InCu2Bi (Pmmn)

This crystal was modelled from InAu2Bi (Pmmn; itself a constructed crystal) by replacing Au by Cu.

The DFT code relaxed the cell in PBEsol, with the DFT code's soft PAW datasets, plane waves to 420 eV, Gaussian smearing of 0.1 eV. A copy was also relaxed with the hybrid HSE06, the machine-learned potential SevenNet-0 and r2SCAN.

Computing times, on virtual CPUs of a shared Intel Xeon server
Method | k-points | One run
PBEsol | 11×9×7 | 1.8 min on 1 CPU
r2SCAN | 11×9×7 | 2 min on 1 CPU
HSE06 | 9×7×6 | 86 s on 12 CPUs
SevenNet-0 | n/a | under 1 s on 1 CPU
One run is the wall time to compute the 8-atom cell from scratch, at fixed geometry with those k-points, plus any analysis of its bands, orbitals and charges, which differs between methods.

HSE06 tends to make a metal's bands too wide and its moments too large, so a GGA is often nearer to measurement. The density of states is a broadened average over interpolated bands, and can be 20% or more from the value at the Fermi level itself.

The crystal is orthorhombic (Pmmn). Its primitive cell in POSCAR format:
InCu2Bi
1.0
4.2445 0 0
0 5.0249 0
0 0 7.2854
In Cu Bi
2 4 2
Direct
0 0 0.9196
0.5 0.5 0.0804
0 0.2545 0.243
0.5 0.2455 0.757
0 0.7455 0.243
0.5 0.7545 0.757
0 0.5 0.5898
0.5 0 0.4102

Property | Method and value
Formation energy (eV/atom) | PBEsol gives 0.057, HSE06 gives 0.024, SevenNet-0 gives 0.060, r2SCAN gives 0.064
Volume per atom (Å³) | PBEsol gives 19.42, HSE06 gives 20.19, SevenNet-0 gives 20.66, r2SCAN gives 19.83
Bulk modulus (GPa) | PBEsol gives 84, SevenNet-0 gives 70, r2SCAN gives 80
Density of states at E_F (states/eV per atom) | PBEsol gives 0.33, HSE06 gives 0.28, r2SCAN gives 0.31
Shear modulus (GPa) | PBEsol gives 31, SevenNet-0 gives 15, r2SCAN gives 30
Debye temperature from elasticity (K) | PBEsol gives 222, SevenNet-0 gives 157, r2SCAN gives 218
Highest phonon at Γ (cm⁻¹) | PBEsol gives 222, SevenNet-0 gives 202, r2SCAN gives 213

It has no band gap in PBEsol. It has none in HSE06 either.

At 0 K, PBEsol finds no imaginary vibration at the zone centre. In PBEsol it is unstable against its elements.